Relaxed surfaces of La2CrO6 (C2/c)

Miller indices refer to the conventional cell with roughly a = 14.7 Å, b = 4.3 Å, c = 8.5 Å, beta = 107.0°. A slab's termination, or an adsorbate's site, needn't be the most stable one. Unless it was free, the lattice is the bulk crystal's, which may come from another functional.

A (310) slab (6 Cr, 12 La and 36 O atoms), relaxed in r2SCAN:
54
Lattice="8.4471 0 0 2.1461 9.548 0 0 0 24.9274" pbc="T T F"
O 2.051 1.073 7.857
O 7.156 8.397 8.407
O 9.781 8.517 8.372
O 2.146 4.172 8.53
O 6.212 1.283 8.573
O 6.367 4.119 8.818
Cr 8.442 9.244 8.971
O 4.251 8.134 9.053
Cr 2.088 0.237 9.22
La 4.217 3.209 9.265
La 8.531 3.291 9.274
La 2.198 6.357 9.383
La 6.302 6.326 9.528
O 0.776 0.721 10.108
O 3.429 0.757 10.061
O 4.215 5.407 10.231
O 8.505 5.543 10.152
O 8.472 9.108 10.633
O 2.082 3.523 11.094
O 7.687 2.315 11.526
O 5.019 2.351 11.532
O 2.151 7.071 11.623
O 6.343 7.172 11.741
O 6.39 4.593 12.103
Cr 6.367 2.973 12.257
La 6.389 9.436 12.331
La 10.545 9.365 12.383
La 8.495 6.272 12.544
La 4.204 6.202 12.597
Cr 2.08 3.116 12.671
O 2.058 1.496 12.825
O 4.25 8.465 13.187
O 8.442 8.566 13.305
O 3.428 3.738 13.395
O 9.207 3.774 13.402
O 6.365 2.566 13.833
O 2.121 6.529 14.294
O 4.232 0.682 14.696
O 8.39 0.546 14.775
O 7.671 5.368 14.819
O 5.018 5.332 14.867
La 4.291 9.311 15.399
La 8.395 9.28 15.545
La 8.364 2.798 15.653
La 4.23 2.88 15.663
Cr 6.359 5.852 15.708
O 6.342 7.504 15.874
Cr 2.152 6.393 15.957
O 2.08 1.971 16.11
O 6.301 1.917 16.397
O 2.235 4.806 16.354
O 3.437 7.24 16.52
O 9.26 7.12 16.555
O 6.396 5.016 17.07

A (310) slab with H added as an adsorbate (6 Cr, 1 H, 12 La and 36 O atoms, net moment 1 μB), relaxed in r2SCAN with the first 35 atoms held:
55
Lattice="8.4471 0 0 2.1461 9.548 0 0 0 24.9274" pbc="T T F"
O 2.051 1.073 6.607
O 9.781 8.517 7.122
O 7.156 8.397 7.157
O 6.212 1.283 7.323
O 2.146 4.172 7.28
O 6.367 4.119 7.568
Cr 8.442 9.244 7.721
O 4.251 8.134 7.803
Cr 2.088 0.237 7.97
La 4.217 3.209 8.015
La 8.531 3.291 8.024
La 2.198 6.357 8.133
La 6.302 6.326 8.278
O 3.429 0.757 8.811
O 0.776 0.721 8.858
O 8.505 5.543 8.902
O 4.215 5.407 8.981
O 8.472 9.108 9.383
O 2.082 3.523 9.844
O 7.687 2.315 10.276
O 5.019 2.351 10.282
O 2.151 7.071 10.373
O 6.343 7.172 10.491
O 6.39 4.593 10.853
Cr 6.367 2.973 11.007
La 6.389 9.436 11.081
La 10.545 9.365 11.133
La 4.204 6.202 11.347
La 8.495 6.272 11.294
Cr 2.08 3.116 11.421
O 2.058 1.496 11.575
O 4.25 8.465 11.937
O 3.428 3.738 12.145
O 8.442 8.566 12.055
O 9.207 3.774 12.152
O 6.363 2.587 12.666
O 2.111 6.657 13.125
O 4.267 0.627 13.524
O 8.362 0.514 13.593
O 5.015 5.396 13.641
O 7.677 5.436 13.584
La 4.291 9.28 14.131
La 8.446 2.838 14.226
La 4.158 2.92 14.254
La 8.403 9.145 14.26
Cr 6.364 5.841 14.501
O 2.081 2.001 14.757
Cr 2.164 6.413 14.765
O 6.354 7.482 14.77
O 2.261 4.799 15.061
O 6.29 1.877 15.412
O 9.269 7.099 15.417
O 3.446 7.242 15.358
O 6.409 4.89 15.801
H 6.308 2.076 16.354

A (310) slab with H added as an adsorbate (6 Cr, 1 H, 12 La and 36 O atoms, net moment 1 μB), relaxed in r2SCAN with the first 35 atoms held:
55
Lattice="8.4471 0 0 2.1461 9.548 0 0 0 24.9274" pbc="T T F"
O 2.051 1.073 6.607
O 9.781 8.517 7.122
O 7.156 8.397 7.157
O 6.212 1.283 7.323
O 2.146 4.172 7.28
O 6.367 4.119 7.568
Cr 8.442 9.244 7.721
O 4.251 8.134 7.803
Cr 2.088 0.237 7.97
La 4.217 3.209 8.015
La 8.531 3.291 8.024
La 2.198 6.357 8.133
La 6.302 6.326 8.278
O 3.429 0.757 8.811
O 0.776 0.721 8.858
O 8.505 5.543 8.902
O 4.215 5.407 8.981
O 8.472 9.108 9.383
O 2.082 3.523 9.844
O 7.687 2.315 10.276
O 5.019 2.351 10.282
O 2.151 7.071 10.373
O 6.343 7.172 10.491
O 6.39 4.593 10.853
Cr 6.367 2.973 11.007
La 6.389 9.436 11.081
La 10.545 9.365 11.133
La 4.204 6.202 11.347
La 8.495 6.272 11.294
Cr 2.08 3.116 11.421
O 2.058 1.496 11.575
O 4.25 8.465 11.937
O 3.428 3.738 12.145
O 8.442 8.566 12.055
O 9.207 3.774 12.152
O 6.365 2.561 12.582
O 2.095 6.569 13.063
O 4.228 0.664 13.446
O 8.385 0.539 13.517
O 7.629 5.386 13.531
O 4.982 5.322 13.725
La 4.274 9.257 14.155
La 8.399 9.288 14.271
La 4.191 2.838 14.412
La 8.387 2.78 14.395
Cr 6.365 5.866 14.477
O 6.332 7.52 14.616
Cr 2.227 6.307 14.74
O 2.068 1.893 14.895
O 2.185 4.672 15.027
O 6.299 1.916 15.147
O 9.154 7.1 15.433
O 3.415 7.241 15.385
O 6.538 5.096 15.873
H 8.784 6.61 16.177

A (310) slab (6 Cr, 12 La and 36 O atoms), relaxed in HSE06+D4 with the first 35 atoms held:
54
Lattice="8.4471 0 0 2.1461 9.548 0 0 0 24.9274" pbc="T T F"
O 2.051 1.073 6.607
O 9.781 8.517 7.122
O 7.156 8.397 7.157
O 6.212 1.283 7.323
O 2.146 4.172 7.28
O 6.367 4.119 7.568
Cr 8.442 9.244 7.721
O 4.251 8.134 7.803
Cr 2.088 0.237 7.97
La 4.217 3.209 8.015
La 8.531 3.291 8.024
La 2.198 6.357 8.133
La 6.302 6.326 8.278
O 3.429 0.757 8.811
O 0.776 0.721 8.858
O 8.505 5.543 8.902
O 4.215 5.407 8.981
O 8.472 9.108 9.383
O 2.082 3.523 9.844
O 7.687 2.315 10.276
O 5.019 2.351 10.282
O 2.151 7.071 10.373
O 6.343 7.172 10.491
O 6.39 4.593 10.853
Cr 6.367 2.973 11.007
La 6.389 9.436 11.081
La 10.545 9.365 11.133
La 4.204 6.202 11.347
La 8.495 6.272 11.294
Cr 2.08 3.116 11.421
O 2.058 1.496 11.575
O 4.25 8.465 11.937
O 3.428 3.738 12.145
O 8.442 8.566 12.055
O 9.207 3.774 12.152
O 6.365 2.572 12.559
O 2.129 6.496 13.02
O 4.238 0.684 13.417
O 8.383 0.546 13.493
O 7.659 5.358 13.541
O 5.031 5.322 13.588
La 4.295 9.321 14.11
La 8.39 9.276 14.26
La 8.357 2.761 14.358
La 4.227 2.859 14.372
Cr 6.36 5.859 14.41
O 6.348 7.5 14.535
Cr 2.164 6.411 14.67
O 2.078 1.978 14.807
O 6.297 1.906 15.104
O 2.267 4.861 15.111
O 9.279 7.137 15.244
O 3.431 7.281 15.202
O 6.395 5.082 15.784

A (310) slab with H added as an adsorbate (6 Cr, 1 H, 12 La and 36 O atoms, net moment 1 μB), relaxed in HSE06+D4 with the first 35 atoms held:
55
Lattice="8.4471 0 0 2.1461 9.548 0 0 0 24.9274" pbc="T T F"
O 2.051 1.073 6.607
O 9.781 8.517 7.122
O 7.156 8.397 7.157
O 6.212 1.283 7.323
O 2.146 4.172 7.28
O 6.367 4.119 7.568
Cr 8.442 9.244 7.721
O 4.251 8.134 7.803
Cr 2.088 0.237 7.97
La 4.217 3.209 8.015
La 8.531 3.291 8.024
La 2.198 6.357 8.133
La 6.302 6.326 8.278
O 3.429 0.757 8.811
O 0.776 0.721 8.858
O 8.505 5.543 8.902
O 4.215 5.407 8.981
O 8.472 9.108 9.383
O 2.082 3.523 9.844
O 7.687 2.315 10.276
O 5.019 2.351 10.282
O 2.151 7.071 10.373
O 6.343 7.172 10.491
O 6.39 4.593 10.853
Cr 6.367 2.973 11.007
La 6.389 9.436 11.081
La 10.545 9.365 11.133
La 4.204 6.202 11.347
La 8.495 6.272 11.294
Cr 2.08 3.116 11.421
O 2.058 1.496 11.575
O 4.25 8.465 11.937
O 3.428 3.738 12.145
O 8.442 8.566 12.055
O 9.207 3.774 12.152
O 6.363 2.562 12.583
O 2.108 6.622 13.082
O 8.353 0.55 13.545
O 4.276 0.681 13.479
O 5.039 5.385 13.632
O 7.666 5.41 13.601
La 4.296 9.33 14.067
La 8.509 2.872 14.174
La 4.095 2.967 14.213
La 8.397 9.224 14.22
Cr 6.363 5.897 14.468
O 6.359 7.538 14.605
Cr 2.158 6.456 14.71
O 2.08 2.026 14.766
O 2.243 4.869 15.066
O 6.295 2.008 15.316
O 9.281 7.174 15.325
O 3.435 7.291 15.261
O 6.387 5.117 15.843
H 6.314 2.206 16.255
